Relaxed structures from a DFT study of Au on W's site in free-standing monolayer 2H-WSe2

They can include metastable forms and reference structures, such as a clean host or a free molecule. Learned potentials proposed many of the starting structures, and made any amorphous part.

A slab (AuSe72W35, charge -1), relaxed in r2SCAN+rVV10:
108
Lattice="19.7951 0 0 -9.8975 17.143 0 0 0 19" pbc="T T F"
Se 6.583 13.302 7.742
Se 8.168 16.14 7.663
Se 4.915 16.189 7.741
Se 9.877 1.903 7.805
Se 13.175 1.908 7.787
Se 16.475 1.945 7.779
Se -1.64 4.818 7.804
Se 1.641 4.774 7.85
Se 8.232 4.752 7.818
Se 11.538 4.763 7.799
Se 14.845 4.782 7.805
Se -3.299 7.631 7.806
Se 0 7.624 7.832
Se 3.294 7.614 7.82
Se 6.588 7.601 7.806
Se 9.894 7.61 7.799
Se 13.196 7.618 7.799
Se -4.939 10.471 7.807
Se -1.648 10.477 7.805
Se 1.643 10.472 7.797
Se 4.938 10.463 7.785
Se 8.24 10.454 7.789
Se 11.563 10.464 7.807
Se -6.548 13.315 7.807
Se -3.296 13.33 7.832
Se -0.007 13.329 7.797
Se 3.286 13.324 7.776
Se 9.923 13.291 7.781
Se -4.945 16.177 7.85
Se -1.657 16.188 7.82
Se 1.634 16.187 7.784
Se 6.567 1.899 7.851
Se 4.929 4.737 7.851
Se -0.079 1.906 8.034
Se 3.246 1.874 7.956
Se -8.291 16.121 8.031
W 16.449 0.023 9.377
W 6.58 11.421 9.442
W 8.248 14.229 9.381
W 4.95 14.286 9.412
W 3.285 17.129 9.44
W 4.946 2.855 9.542
W 8.243 2.85 9.487
W 11.533 2.857 9.459
W 14.825 2.859 9.452
W 18.005 2.993 9.519
W -3.291 5.738 9.477
W 0 5.737 9.518
W 3.293 5.734 9.51
W 6.591 5.712 9.487
W 9.893 5.71 9.468
W 13.188 5.718 9.464
W -1.657 8.586 9.479
W 1.652 8.588 9.481
W 4.949 8.576 9.469
W 8.241 8.558 9.461
W 11.547 8.56 9.465
W 14.844 8.57 9.47
W -6.574 11.423 9.478
W -3.29 11.414 9.479
W 0.003 11.43 9.468
W 3.296 11.426 9.451
W 9.889 11.407 9.455
W 11.59 14.096 9.522
W -4.93 14.275 9.518
W -1.634 14.279 9.48
W 1.647 14.284 9.45
W -3.286 17.127 9.509
W 0.005 17.14 9.468
W 1.636 2.995 9.61
W -6.488 17.062 9.61
Au 0.543 0.315 9.804
Se 8.36 16.253 10.921
Se 9.905 1.899 11.136
Se 13.182 1.894 11.113
Se 16.438 1.87 11.115
Se 8.252 4.763 11.143
Se 11.544 4.757 11.128
Se 14.832 4.762 11.126
Se -3.31 7.635 11.141
Se 6.598 7.627 11.137
Se 9.893 7.616 11.129
Se 13.191 7.614 11.132
Se -4.94 10.458 11.142
Se -1.639 10.482 11.144
Se 1.658 10.496 11.135
Se 4.948 10.491 11.122
Se 8.231 10.466 11.115
Se 11.541 10.461 11.127
Se 0.022 13.331 11.134
Se 3.316 13.343 11.099
Se 6.602 13.348 11.082
Se 9.839 13.295 11.12
Se 1.663 16.182 11.121
Se 4.965 16.186 11.08
Se 3.31 1.911 11.228
Se 6.62 1.899 11.174
Se -1.678 4.84 11.212
Se 4.955 4.782 11.175
Se 1.663 4.882 11.236
Se -0.005 7.662 11.153
Se 3.309 7.657 11.151
Se -6.545 13.269 11.213
Se -3.264 13.308 11.153
Se -4.838 16.142 11.236
Se -1.612 16.179 11.15
Se -0.065 2.185 11.337
Se -8.041 15.995 11.334

A slab (AuSe72W35, charge -1, net moment 2 μB), relaxed in r2SCAN+rVV10:
108
Lattice="19.7951 0 0 -9.8975 17.143 0 0 0 19" pbc="T T F"
Se 8.138 16.12 7.646
Se 8.237 10.446 7.747
Se 3.28 13.321 7.746
Se 6.568 13.289 7.71
Se 9.918 13.284 7.725
Se 4.892 16.179 7.711
Se 6.57 1.904 7.812
Se 9.884 1.904 7.776
Se 13.191 1.908 7.76
Se 16.52 1.932 7.782
Se 4.93 4.742 7.817
Se -1.64 4.831 7.782
Se 1.652 4.799 7.826
Se 8.233 4.75 7.786
Se 11.542 4.757 7.769
Se 14.849 4.769 7.769
Se -3.298 7.639 7.768
Se 0.004 7.638 7.795
Se 3.297 7.621 7.789
Se 6.587 7.598 7.775
Se 9.894 7.603 7.763
Se 13.199 7.611 7.761
Se -4.936 10.469 7.762
Se -1.644 10.482 7.769
Se 1.644 10.477 7.768
Se 4.935 10.46 7.753
Se 11.562 10.453 7.758
Se -6.542 13.297 7.753
Se -3.287 13.331 7.784
Se -0.003 13.333 7.765
Se -8.196 16.078 7.846
Se -4.938 16.182 7.802
Se -1.653 16.192 7.784
Se 1.634 16.189 7.76
Se 3.244 1.883 7.907
Se -0.04 1.967 7.97
W 8.244 14.221 9.337
W 6.557 17.106 9.341
W 9.901 -0.002 9.439
W 11.543 2.853 9.432
W 14.837 2.857 9.427
W 9.895 5.707 9.435
W 13.196 5.713 9.43
W -3.305 5.751 9.442
W -1.654 8.593 9.444
W 4.949 8.577 9.439
W 8.244 8.556 9.425
W 11.548 8.555 9.424
W 14.843 8.573 9.43
W -6.576 11.411 9.431
W -3.291 11.419 9.438
W 0.002 11.435 9.436
W 3.298 11.427 9.423
W 6.581 11.412 9.407
W 9.891 11.4 9.405
W 11.59 14.121 9.437
W -1.636 14.281 9.444
W 1.648 14.283 9.424
W 4.939 14.279 9.386
W 3.287 17.136 9.417
W 4.944 2.856 9.502
W 8.244 2.85 9.455
W -1.727 3.021 9.519
W 3.304 5.745 9.48
W 6.592 5.709 9.457
W -0.002 5.762 9.488
W 1.654 8.594 9.451
W -4.926 14.27 9.461
W -6.515 17.059 9.54
W -3.284 17.133 9.469
W 1.628 2.991 9.563
Au 0.529 0.319 9.726
Se 8.341 16.217 10.905
Se 6.606 13.339 11.046
Se 6.614 1.899 11.138
Se 9.907 1.901 11.107
Se 13.195 1.897 11.091
Se 16.476 1.853 11.073
Se 4.956 4.777 11.145
Se 8.254 4.761 11.112
Se 11.548 4.758 11.095
Se 14.838 4.76 11.097
Se -3.314 7.649 11.106
Se 6.602 7.625 11.105
Se 9.897 7.615 11.093
Se 13.192 7.614 11.094
Se -0.004 7.678 11.126
Se 3.31 7.662 11.124
Se -4.943 10.463 11.101
Se -1.644 10.49 11.108
Se 1.657 10.501 11.105
Se 4.952 10.49 11.093
Se 8.239 10.466 11.076
Se 11.54 10.46 11.082
Se -6.557 13.272 11.139
Se -3.273 13.312 11.111
Se 0.016 13.335 11.104
Se 3.313 13.339 11.076
Se 9.86 13.297 11.058
Se -1.62 16.181 11.116
Se 1.66 16.184 11.094
Se 4.96 16.176 11.059
Se 3.297 1.899 11.175
Se -1.689 4.887 11.18
Se 1.663 4.882 11.195
Se -8.077 16.007 11.227
Se -4.856 16.146 11.172
Se -0.074 2.26 11.354

A slab (AuSe72W35, charge -1, net moment 4 μB), relaxed in r2SCAN+rVV10:
108
Lattice="19.7951 0 0 -9.8975 17.143 0 0 0 19" pbc="T T F"
Se -7.969 16.102 7.679
Se 7.969 16.102 7.678
Se -4.925 10.453 7.842
Se 4.925 10.453 7.842
Se 8.238 10.46 7.826
Se 11.558 10.46 7.825
Se -6.52 13.275 7.794
Se -3.26 13.312 7.844
Se 3.26 13.312 7.844
Se 6.52 13.274 7.793
Se 9.898 13.325 7.795
Se -4.84 16.167 7.808
Se 4.84 16.167 7.807
Se 3.263 1.928 7.912
Se 6.599 1.913 7.871
Se 9.898 1.909 7.868
Se 13.196 1.913 7.871
Se 16.533 1.928 7.911
Se -1.641 4.791 7.89
Se 1.642 4.79 7.891
Se 4.942 4.763 7.877
Se 8.246 4.76 7.869
Se 11.549 4.76 7.869
Se 14.853 4.763 7.876
Se -3.293 7.621 7.867
Se 0 7.622 7.882
Se 3.293 7.62 7.867
Se 6.593 7.609 7.857
Se 9.898 7.61 7.851
Se 13.203 7.609 7.856
Se -1.638 10.466 7.857
Se 1.638 10.466 7.857
Se 0 13.323 7.854
Se -1.625 16.188 7.86
Se 1.624 16.188 7.859
Se 0 1.891 8.024
Au 9.897 16.587 9.25
W -8.157 14.233 9.427
W 8.157 14.232 9.427
W 9.898 0.002 9.533
W 4.954 2.862 9.543
W 8.251 2.857 9.535
W 11.544 2.857 9.535
W 14.842 2.862 9.542
W -3.302 5.739 9.546
W 3.303 5.74 9.547
W 6.598 5.717 9.533
W 9.898 5.716 9.527
W 13.198 5.717 9.532
W -4.947 8.571 9.522
W -1.65 8.581 9.537
W 1.651 8.581 9.537
W 4.948 8.571 9.523
W 8.246 8.571 9.508
W 11.549 8.571 9.508
W -6.577 11.411 9.491
W -3.287 11.416 9.516
W 0 11.426 9.527
W 3.287 11.416 9.516
W 6.577 11.411 9.491
W 9.898 11.427 9.468
W -4.91 14.269 9.494
W -1.634 14.278 9.523
W 1.634 14.278 9.522
W 4.911 14.269 9.493
W -6.448 17.101 9.486
W -3.267 17.133 9.526
W 3.267 17.133 9.525
W 6.448 17.101 9.485
W -1.646 2.958 9.609
W 1.646 2.958 9.611
W 0 5.742 9.569
Se -6.579 13.317 11.149
Se 6.579 13.317 11.149
Se 9.897 13.369 11.08
Se -8.137 16.173 11.104
Se 8.136 16.172 11.104
Se 3.295 1.872 11.183
Se 6.605 1.9 11.2
Se 9.898 1.907 11.202
Se 13.191 1.9 11.199
Se 16.501 1.871 11.182
Se 4.954 4.767 11.206
Se 8.251 4.767 11.195
Se 11.545 4.767 11.195
Se 14.841 4.766 11.205
Se -3.308 7.642 11.203
Se 3.309 7.642 11.204
Se 6.606 7.629 11.187
Se 9.898 7.631 11.178
Se 13.19 7.628 11.186
Se 0 7.653 11.214
Se -4.949 10.477 11.179
Se -1.649 10.483 11.196
Se 1.649 10.483 11.196
Se 4.949 10.477 11.179
Se 8.256 10.492 11.152
Se 11.539 10.492 11.152
Se -3.287 13.319 11.177
Se 0 13.326 11.195
Se 3.288 13.319 11.177
Se -4.886 16.151 11.197
Se -1.634 16.181 11.196
Se 1.635 16.181 11.196
Se 4.887 16.151 11.196
Se 0 2.079 11.322
Se -1.668 4.841 11.256
Se 1.668 4.841 11.256

A slab (AuSe72W35, charge -1, net moment 2 μB), relaxed in r2SCAN+rVV10:
108
Lattice="19.7951 0 0 -9.8975 17.143 0 0 0 19" pbc="T T F"
Se -0.019 2.045 7.654
Se -1.682 4.807 7.732
Se 1.658 4.829 7.719
Se 3.294 1.879 7.781
Se 6.598 1.9 7.778
Se 9.883 1.91 7.777
Se 13.162 1.904 7.781
Se 16.431 1.901 7.758
Se 4.947 4.772 7.77
Se 8.238 4.772 7.784
Se 11.526 4.775 7.78
Se 14.819 4.783 7.77
Se -3.314 7.637 7.769
Se -0.009 7.646 7.762
Se 3.3 7.642 7.777
Se 6.596 7.638 7.795
Se 9.884 7.641 7.803
Se 13.176 7.639 7.79
Se -4.953 10.477 7.8
Se -1.651 10.481 7.783
Se 1.648 10.485 7.785
Se 4.946 10.489 7.81
Se 8.25 10.508 7.837
Se 11.526 10.505 7.83
Se -6.58 13.32 7.831
Se -3.286 13.318 7.802
Se 0 13.328 7.787
Se 3.291 13.332 7.813
Se 6.581 13.337 7.843
Se -4.875 16.144 7.774
Se -1.637 16.182 7.783
Se 1.631 16.184 7.781
Se 4.899 16.167 7.796
Se 9.89 13.398 7.928
Se -8.099 16.162 7.863
Se 8.219 16.262 8.028
W 1.616 2.929 9.349
W 9.893 0.004 9.447
W 4.945 2.866 9.43
W 8.237 2.861 9.444
W 11.523 2.868 9.443
W 14.815 2.877 9.432
W 18.072 2.889 9.359
W -3.312 5.738 9.427
W -0.005 5.73 9.402
W 3.291 5.732 9.429
W 6.587 5.723 9.446
W 13.176 5.728 9.443
W -1.659 8.575 9.439
W 1.64 8.579 9.442
W 16.322 0.052 9.51
W 9.884 5.723 9.451
W 4.939 8.575 9.459
W 8.235 8.582 9.475
W 11.537 8.582 9.471
W 14.843 8.569 9.453
W -6.582 11.41 9.489
W -3.289 11.415 9.463
W -0.003 11.426 9.454
W 3.281 11.424 9.469
W 6.576 11.428 9.498
W 9.891 11.438 9.523
W -4.91 14.265 9.487
W -1.636 14.28 9.458
W 1.63 14.287 9.46
W 4.917 14.281 9.501
W -6.426 17.114 9.478
W -3.273 17.134 9.454
W 3.259 17.134 9.453
W -8.132 14.238 9.574
W 8.134 14.267 9.58
Au 9.958 16.542 9.765
Se -0.021 1.821 10.925
Se 3.25 1.931 11.055
Se 6.587 1.917 11.107
Se 9.883 1.914 11.11
Se 13.171 1.922 11.105
Se 16.475 1.976 11.101
Se -1.652 4.754 11.063
Se 1.627 4.765 11.075
Se 4.931 4.764 11.1
Se 8.233 4.765 11.109
Se 11.533 4.769 11.11
Se 14.831 4.78 11.097
Se -3.298 7.613 11.11
Se -0.011 7.608 11.093
Se 3.28 7.615 11.11
Se 6.582 7.613 11.125
Se 9.887 7.616 11.129
Se 13.192 7.617 11.12
Se -4.925 10.447 11.135
Se -1.642 10.46 11.12
Se 1.633 10.464 11.124
Se 4.918 10.459 11.141
Se -3.257 13.31 11.136
Se -0.003 13.324 11.126
Se 3.255 13.323 11.14
Se -1.628 16.191 11.12
Se 1.621 16.195 11.123
Se 8.231 10.468 11.162
Se 11.552 10.465 11.158
Se -6.501 13.256 11.195
Se 6.512 13.288 11.21
Se 9.893 13.338 11.2
Se -4.843 16.165 11.176
Se 4.846 16.191 11.181
Se -7.956 16.084 11.295
Se 7.936 16.131 11.346

A slab (AuSe72W35, charge -1, net moment 2 μB), relaxed in HSE06:
108
Lattice="19.7233 0 0 -9.8616 17.0809 0 0 0 19" pbc="T T F"
Se -7.967 16.018 7.726
Se -4.9 10.406 7.843
Se 4.914 10.422 7.845
Se 8.206 10.419 7.832
Se 11.518 10.416 7.831
Se -6.469 13.2 7.779
Se 6.503 13.234 7.786
Se -3.236 13.256 7.842
Se 0.012 13.276 7.849
Se 3.265 13.278 7.848
Se 9.861 13.26 7.811
Se -4.818 16.085 7.779
Se 4.876 16.127 7.811
Se 8.028 16.091 7.758
Se 3.222 1.919 7.907
Se 6.564 1.898 7.859
Se 9.854 1.901 7.859
Se 13.133 1.909 7.868
Se 16.415 1.965 7.871
Se 4.916 4.744 7.864
Se 8.207 4.74 7.862
Se 11.497 4.745 7.862
Se -1.649 4.764 7.896
Se 1.631 4.789 7.871
Se 14.783 4.764 7.874
Se -3.28 7.594 7.861
Se -0.003 7.598 7.875
Se 3.28 7.598 7.863
Se 6.564 7.581 7.852
Se 9.857 7.582 7.851
Se 13.151 7.585 7.856
Se -1.625 10.427 7.855
Se 1.641 10.433 7.853
Se -1.613 16.127 7.853
Se 1.636 16.134 7.853
Se -0.021 1.912 7.994
Au 9.907 16.449 9.314
W -8.083 14.115 9.431
W 8.111 14.159 9.44
W 9.868 0.001 9.52
W 16.288 0.067 9.495
W 4.924 2.849 9.524
W 8.209 2.84 9.52
W 11.486 2.851 9.524
W 14.768 2.868 9.536
W -3.296 5.729 9.539
W 3.286 5.718 9.533
W 6.565 5.693 9.521
W 9.853 5.692 9.519
W 13.133 5.702 9.526
W -4.926 8.534 9.519
W 4.93 8.541 9.517
W 8.21 8.535 9.506
W 11.504 8.538 9.507
W -1.645 8.55 9.53
W 1.642 8.554 9.529
W -6.543 11.361 9.492
W -3.267 11.37 9.511
W 0.009 11.387 9.52
W 3.281 11.382 9.512
W 6.558 11.382 9.493
W 9.864 11.37 9.474
W -4.885 14.206 9.486
W -1.618 14.226 9.513
W 1.636 14.236 9.515
W 4.92 14.226 9.493
W -6.383 17.024 9.471
W -3.264 17.06 9.511
W 3.272 17.068 9.518
W 18.002 2.9 9.583
W 1.592 2.961 9.581
W 0.004 5.724 9.555
Se -8.112 16.101 11.049
Se 8.178 16.178 11.023
Se 3.254 1.869 11.145
Se 8.222 10.445 11.15
Se 9.867 13.301 11.079
Se 6.567 1.887 11.177
Se 9.85 1.898 11.185
Se 13.123 1.896 11.183
Se 16.384 1.919 11.211
Se 4.927 4.742 11.188
Se 8.209 4.742 11.179
Se 11.491 4.748 11.186
Se -1.667 4.799 11.221
Se 1.655 4.824 11.238
Se 14.773 4.768 11.194
Se -3.292 7.612 11.199
Se -0.002 7.622 11.202
Se 3.293 7.613 11.189
Se 6.574 7.593 11.178
Se 9.856 7.597 11.17
Se 13.139 7.601 11.18
Se -4.919 10.428 11.173
Se -1.633 10.444 11.187
Se 1.649 10.448 11.187
Se 4.932 10.44 11.17
Se 11.503 10.443 11.151
Se -6.52 13.245 11.163
Se -3.26 13.267 11.165
Se 0.01 13.282 11.183
Se 3.286 13.284 11.165
Se 6.551 13.271 11.167
Se -4.858 16.077 11.2
Se -1.624 16.123 11.178
Se 1.639 16.128 11.184
Se 4.899 16.112 11.189
Se -0.016 2.051 11.274

A slab (AuSe72W35, charge -1, net moment 2 μB), relaxed in HSE06:
108
Lattice="19.7233 0 0 -9.8616 17.0809 0 0 0 19" pbc="T T F"
Se -0.021 2.037 7.661
Se -1.672 4.782 7.742
Se 1.656 4.802 7.727
Se 3.288 1.866 7.788
Se 6.581 1.89 7.782
Se 9.854 1.901 7.781
Se 13.118 1.896 7.788
Se 16.368 1.897 7.767
Se 4.935 4.751 7.775
Se 8.215 4.754 7.788
Se 11.49 4.757 7.784
Se 14.769 4.767 7.777
Se -3.294 7.605 7.775
Se -0.001 7.61 7.768
Se 3.296 7.609 7.783
Se 6.58 7.609 7.799
Se 9.855 7.613 7.808
Se 13.134 7.611 7.796
Se -4.923 10.433 7.805
Se -1.634 10.437 7.787
Se 1.652 10.442 7.789
Se 4.938 10.449 7.815
Se 8.229 10.471 7.842
Se 11.492 10.467 7.835
Se -6.54 13.262 7.836
Se -3.261 13.264 7.804
Se 0.012 13.275 7.79
Se 3.291 13.282 7.817
Se 6.568 13.29 7.849
Se -4.843 16.079 7.779
Se -1.619 16.118 7.786
Se 1.635 16.122 7.784
Se 4.895 16.111 7.806
Se 9.863 13.355 7.937
Se -8.043 16.08 7.853
Se 8.208 16.211 8.042
W 9.867 0 9.447
W 8.214 2.848 9.444
W 1.617 2.908 9.353
W 4.935 2.851 9.431
W 11.485 2.857 9.444
W 14.761 2.869 9.438
W 17.996 2.875 9.37
W -3.295 5.717 9.431
W 0.001 5.702 9.406
W 3.286 5.705 9.431
W 6.57 5.7 9.447
W 13.131 5.708 9.445
W -1.644 8.539 9.441
W 1.643 8.543 9.443
W 16.272 0.062 9.518
W 9.854 5.702 9.453
W -4.925 8.535 9.455
W 4.929 8.541 9.461
W 8.213 8.55 9.477
W 11.502 8.551 9.473
W -6.547 11.362 9.491
W -3.265 11.369 9.463
W 0.008 11.379 9.454
W 3.279 11.38 9.47
W 6.561 11.386 9.501
W 9.865 11.397 9.525
W -4.876 14.205 9.487
W -1.618 14.223 9.457
W 1.634 14.232 9.461
W 4.909 14.227 9.503
W -6.393 17.042 9.48
W -3.246 17.067 9.454
W 3.251 17.069 9.456
W -8.084 14.187 9.573
W 8.112 14.225 9.582
Au 9.949 16.502 9.778
Se -0.024 1.812 10.932
Se 3.245 1.92 11.053
Se 6.571 1.905 11.103
Se 9.853 1.904 11.107
Se 13.124 1.912 11.104
Se 16.407 1.976 11.109
Se -1.643 4.735 11.065
Se 1.628 4.74 11.073
Se 4.921 4.742 11.097
Se 8.21 4.745 11.107
Se 11.496 4.751 11.109
Se 14.779 4.766 11.098
Se -3.278 7.583 11.11
Se -0.002 7.575 11.091
Se 3.277 7.582 11.107
Se 6.566 7.584 11.123
Se 9.858 7.588 11.126
Se 13.15 7.589 11.119
Se -4.895 10.405 11.133
Se -1.625 10.417 11.117
Se 1.637 10.421 11.121
Se 4.909 10.418 11.139
Se -3.232 13.256 11.134
Se 0.008 13.271 11.123
Se 3.253 13.272 11.137
Se -1.61 16.127 11.117
Se 1.622 16.132 11.121
Se 8.21 10.43 11.16
Se 11.519 10.426 11.157
Se -6.461 13.201 11.191
Se 6.498 13.24 11.208
Se 9.869 13.293 11.195
Se -4.807 16.1 11.17
Se 4.832 16.132 11.178
Se -7.903 16.015 11.291
Se 7.912 16.077 11.339

A slab (AuSe72W35, charge -1), relaxed in HSE06:
108
Lattice="19.7233 0 0 -9.8616 17.0809 0 0 0 19" pbc="T T F"
Se 8.14 16.086 7.678
Se 9.841 1.897 7.817
Se 13.125 1.903 7.801
Se 16.407 1.945 7.791
Se 8.201 4.735 7.83
Se 11.496 4.747 7.81
Se -1.636 4.802 7.818
Se 14.79 4.769 7.817
Se -3.285 7.607 7.816
Se 0.001 7.6 7.842
Se 3.284 7.59 7.832
Se 6.564 7.574 7.817
Se 9.859 7.582 7.811
Se 13.149 7.591 7.811
Se -4.917 10.432 7.817
Se -1.638 10.442 7.817
Se 1.641 10.438 7.81
Se 4.924 10.428 7.798
Se 8.211 10.415 7.802
Se 11.525 10.424 7.818
Se 9.888 13.235 7.792
Se -6.522 13.263 7.819
Se -3.28 13.282 7.842
Se -0.002 13.283 7.809
Se 3.279 13.28 7.791
Se 6.565 13.259 7.758
Se -1.647 16.13 7.832
Se 1.632 16.13 7.797
Se 4.904 16.136 7.757
Se 6.542 1.892 7.861
Se 4.91 4.72 7.861
Se 1.635 4.761 7.86
Se -4.921 16.116 7.86
Se 3.23 1.865 7.969
Se -8.261 16.062 8.05
Se -0.082 1.898 8.05
W 16.39 0.039 9.39
W 4.938 14.238 9.424
W 8.23 14.173 9.391
W 4.927 2.844 9.549
W 8.211 2.84 9.495
W 11.488 2.849 9.468
W 14.767 2.855 9.462
W 17.934 2.982 9.53
W -3.281 5.726 9.486
W 0.001 5.721 9.525
W 3.283 5.715 9.517
W 6.565 5.691 9.495
W 9.856 5.69 9.476
W 13.139 5.699 9.473
W -4.931 8.54 9.478
W 4.933 8.547 9.477
W 8.211 8.524 9.469
W 11.505 8.528 9.473
W -1.649 8.557 9.487
W 1.647 8.559 9.489
W -6.544 11.376 9.486
W -3.275 11.374 9.487
W 0.007 11.391 9.476
W 3.288 11.387 9.461
W 6.559 11.382 9.452
W 9.856 11.36 9.464
W 11.548 14.04 9.531
W -4.906 14.221 9.526
W -1.625 14.227 9.489
W 1.644 14.235 9.46
W -3.271 17.066 9.517
W 0.007 17.079 9.477
W 3.276 17.07 9.451
W 1.62 2.987 9.614
W -6.466 16.99 9.615
Au 0.535 0.31 9.813
Se 8.335 16.199 10.933
Se 9.867 1.894 11.141
Se 13.13 1.89 11.119
Se 16.367 1.869 11.125
Se 8.221 4.746 11.147
Se 11.5 4.742 11.133
Se 14.777 4.751 11.131
Se -3.297 7.612 11.147
Se 6.574 7.598 11.142
Se 9.857 7.588 11.134
Se 13.144 7.588 11.137
Se -4.917 10.419 11.148
Se -1.629 10.446 11.149
Se 8.202 10.425 11.12
Se 11.503 10.421 11.132
Se 1.656 10.46 11.14
Se 4.933 10.454 11.128
Se 9.802 13.238 11.127
Se 0.025 13.284 11.14
Se 3.309 13.298 11.106
Se 6.586 13.303 11.088
Se 1.659 16.126 11.127
Se 4.953 16.133 11.087
Se 3.293 1.901 11.228
Se 6.594 1.893 11.179
Se -1.675 4.83 11.215
Se 4.936 4.764 11.179
Se 1.657 4.868 11.239
Se -0.004 7.637 11.158
Se 3.298 7.631 11.155
Se -6.517 13.215 11.216
Se -3.249 13.259 11.158
Se -4.817 16.082 11.239
Se -1.604 16.121 11.155
Se -0.074 2.178 11.322
Se -8.014 15.928 11.322

A slab (AuSe72W35, charge -1, net moment 4 μB), relaxed in HSE06:
108
Lattice="19.7233 0 0 -9.8616 17.0809 0 0 0 19" pbc="T T F"
Se -7.939 16.039 7.686
Se 7.94 16.039 7.687
Se -4.906 10.417 7.846
Se 4.906 10.417 7.845
Se 8.207 10.423 7.83
Se 11.516 10.423 7.83
Se -6.494 13.226 7.798
Se 6.494 13.226 7.798
Se -3.247 13.265 7.849
Se 3.247 13.265 7.848
Se 9.862 13.275 7.802
Se -4.822 16.108 7.813
Se 4.822 16.109 7.813
Se 3.254 1.923 7.911
Se 6.577 1.906 7.874
Se 9.862 1.903 7.872
Se 13.147 1.906 7.875
Se 16.47 1.923 7.912
Se 4.926 4.748 7.878
Se 8.216 4.744 7.872
Se 11.507 4.744 7.872
Se 14.798 4.748 7.879
Se -1.638 4.779 7.889
Se 1.638 4.779 7.889
Se -3.282 7.596 7.869
Se 0 7.597 7.882
Se 3.281 7.596 7.869
Se 6.569 7.583 7.859
Se 9.862 7.583 7.855
Se 13.154 7.583 7.86
Se -1.632 10.43 7.861
Se 1.632 10.43 7.86
Se 0 13.276 7.858
Se -1.618 16.13 7.864
Se 1.618 16.13 7.864
Se 0 1.902 8.014
Au 9.862 16.542 9.254
W -8.126 14.178 9.43
W 8.126 14.177 9.43
W 9.862 0.003 9.534
W 8.221 2.848 9.535
W 11.502 2.848 9.535
W 4.938 2.854 9.54
W 14.786 2.854 9.541
W -3.292 5.721 9.545
W 3.292 5.721 9.544
W 6.574 5.697 9.532
W 9.862 5.696 9.527
W 13.149 5.698 9.532
W -4.93 8.541 9.523
W 4.929 8.541 9.522
W 8.216 8.541 9.509
W 11.507 8.541 9.509
W -1.645 8.552 9.536
W 1.644 8.552 9.536
W -6.552 11.37 9.493
W -3.275 11.376 9.517
W 0 11.386 9.527
W 3.274 11.376 9.516
W 6.552 11.37 9.492
W 9.862 11.384 9.47
W -4.891 14.217 9.495
W -1.628 14.228 9.524
W 1.628 14.228 9.524
W 4.891 14.217 9.494
W -6.426 17.04 9.485
W 6.426 17.039 9.486
W -3.254 17.072 9.526
W 3.253 17.072 9.526
W 1.644 2.95 9.602
W -1.643 2.95 9.602
W 0 5.725 9.565
Se 8.225 10.454 11.15
Se -6.552 13.268 11.148
Se 6.552 13.268 11.148
Se 9.862 13.319 11.077
Se -8.105 16.108 11.103
Se 8.105 16.107 11.104
Se 3.284 1.867 11.174
Se 6.581 1.895 11.195
Se 9.862 1.901 11.198
Se 13.143 1.894 11.195
Se 16.44 1.867 11.174
Se -1.661 4.824 11.247
Se 1.662 4.824 11.247
Se 4.936 4.751 11.2
Se 8.22 4.751 11.191
Se 11.503 4.751 11.192
Se 14.787 4.751 11.201
Se -3.296 7.615 11.2
Se 0 7.626 11.209
Se 3.296 7.615 11.199
Se 6.581 7.602 11.183
Se 9.862 7.604 11.175
Se 13.142 7.602 11.183
Se -4.93 10.439 11.176
Se -1.643 10.446 11.193
Se 1.643 10.446 11.193
Se 4.93 10.439 11.176
Se 11.498 10.454 11.15
Se -3.275 13.272 11.175
Se 0 13.279 11.193
Se 3.275 13.272 11.175
Se -4.869 16.094 11.193
Se -1.629 16.123 11.194
Se 1.628 16.123 11.194
Se 4.869 16.094 11.193
Se 0.001 2.081 11.314
